Relaxed surfaces of RhSe2 (Pa-3)

Miller indices refer to the conventional cell with roughly a = 6.0 Å. A slab's termination, or an adsorbate's site, needn't be the most stable one. Unless it was free, the lattice is the bulk crystal's, which may come from another functional.

A (100) slab (8 Rh and 16 Se atoms), relaxed in RPBE:
24
Lattice="6.13 0 0 0 6.13 0 0 0 25.0248" pbc="T T F"
Se 2.27 0.849 7.156
Se 0.795 3.914 7.156
Rh 0.078 0.031 8.011
Rh 2.987 3.096 8.011
Se 5.42 2.381 8.501
Se 3.775 5.446 8.501
Se 2.335 2.275 10.265
Se 0.73 5.34 10.265
Rh 0.032 2.998 11
Rh 3.033 6.063 11
Se 5.391 0.661 11.716
Se 3.804 3.726 11.716
Se 2.326 0.661 13.308
Se 0.739 3.726 13.308
Rh 3.097 2.998 14.024
Rh 6.098 6.063 14.024
Se 5.4 2.275 14.76
Se 3.795 5.34 14.76
Se 2.355 2.381 16.524
Se 0.71 5.446 16.524
Rh 3.143 0.031 17.014
Rh 6.052 3.096 17.014
Se 5.335 0.849 17.869
Se 3.86 3.914 17.869

A (100) slab with O added as an adsorbate (1 O, 8 Rh and 16 Se atoms), relaxed in RPBE with the first 12 atoms held:
25
Lattice="6.13 0 0 0 6.13 0 0 0 25.0248" pbc="T T F"
Se 2.27 0.849 5.906
Se 0.795 3.914 5.906
Rh 0.078 0.031 6.761
Rh 2.987 3.096 6.761
Se 5.42 2.381 7.251
Se 3.775 5.446 7.251
Se 2.335 2.275 9.015
Se 0.73 5.34 9.015
Rh 0.032 2.998 9.75
Rh 3.033 6.063 9.75
Se 5.391 0.661 10.466
Se 3.804 3.726 10.466
Se 2.328 0.678 12.052
Se 0.719 3.723 12.061
Rh 3.068 3.013 12.79
Rh 0 6.068 12.779
Se 3.804 5.354 13.491
Se 5.397 2.264 13.563
Se 2.355 2.415 15.183
Se 0.777 5.466 15.185
Rh 3.245 0.037 15.681
Rh 6.036 3.111 15.743
Se 3.882 3.949 16.546
Se 5.215 0.971 16.892
O 3.536 1.033 17.559

A (100) slab with O added as an adsorbate (1 O, 8 Rh and 16 Se atoms), relaxed in RPBE with the first 12 atoms held:
25
Lattice="6.13 0 0 0 6.13 0 0 0 25.0248" pbc="T T F"
Se 2.27 0.849 5.906
Se 0.795 3.914 5.906
Rh 0.078 0.031 6.761
Rh 2.987 3.096 6.761
Se 5.42 2.381 7.251
Se 3.775 5.446 7.251
Se 2.335 2.275 9.015
Se 0.73 5.34 9.015
Rh 0.032 2.998 9.75
Rh 3.033 6.063 9.75
Se 5.391 0.661 10.466
Se 3.804 3.726 10.466
Se 2.328 0.674 12.044
Se 0.743 3.737 12.057
Rh 3.113 3.024 12.79
Rh 6.113 6.072 12.769
Se 5.408 2.29 13.513
Se 3.809 5.357 13.498
Se 2.338 2.357 15.217
Se 0.727 5.464 15.272
Rh 3.148 0.074 15.744
Rh 6.089 3.088 15.758
Se 5.349 0.866 16.627
Se 3.945 3.987 16.565
O 3.671 3.685 18.173

A (100) slab with O2H added as an adsorbate (1 H, 2 O, 8 Rh and 16 Se atoms), relaxed in RPBE with the first 12 atoms held:
27
Lattice="6.13 0 0 0 6.13 0 0 0 25.0248" pbc="T T F"
Se 2.27 0.849 5.906
Se 0.795 3.914 5.906
Rh 0.078 0.031 6.761
Rh 2.987 3.096 6.761
Se 5.42 2.381 7.251
Se 3.775 5.446 7.251
Se 2.335 2.275 9.015
Se 0.73 5.34 9.015
Rh 0.032 2.998 9.75
Rh 3.033 6.063 9.75
Se 5.391 0.661 10.466
Se 3.804 3.726 10.466
Se 0.731 3.736 12.048
Se 2.312 0.687 12.056
Rh 3.074 3.007 12.805
Rh 6.099 6.083 12.786
Se 5.397 2.28 13.503
Se 3.781 5.379 13.518
Se 2.352 2.372 15.225
Se 0.681 5.406 15.207
Rh 6.052 3.045 15.752
Rh 3.112 6.11 15.819
Se 5.416 0.783 16.606
Se 3.874 3.833 16.62
O 2.337 0.298 17.697
O 3.222 0.901 18.668
H 2.903 1.827 18.681

A (100) slab with O2H added as an adsorbate (1 H, 2 O, 8 Rh and 16 Se atoms), relaxed in RPBE with the first 12 atoms held:
27
Lattice="6.13 0 0 0 6.13 0 0 0 25.0248" pbc="T T F"
Se 2.27 0.849 5.906
Se 0.795 3.914 5.906
Rh 0.078 0.031 6.761
Rh 2.987 3.096 6.761
Se 5.42 2.381 7.251
Se 3.775 5.446 7.251
Se 2.335 2.275 9.015
Se 0.73 5.34 9.015
Rh 0.032 2.998 9.75
Rh 3.033 6.063 9.75
Se 5.391 0.661 10.466
Se 3.804 3.726 10.466
Se 2.318 0.69 12.044
Se 0.727 3.735 12.049
Rh 3.08 3.004 12.797
Rh 6.114 6.074 12.77
Se 5.405 2.275 13.523
Se 3.796 5.368 13.514
Se 2.356 2.387 15.213
Se 0.739 5.446 15.165
Rh 6.079 3.094 15.737
Rh 3.158 6.114 15.718
Se 3.92 3.92 16.552
Se 5.37 0.867 16.764
O 2.777 0.648 17.938
O 3.976 1.435 18.26
H 2.907 5.984 18.502
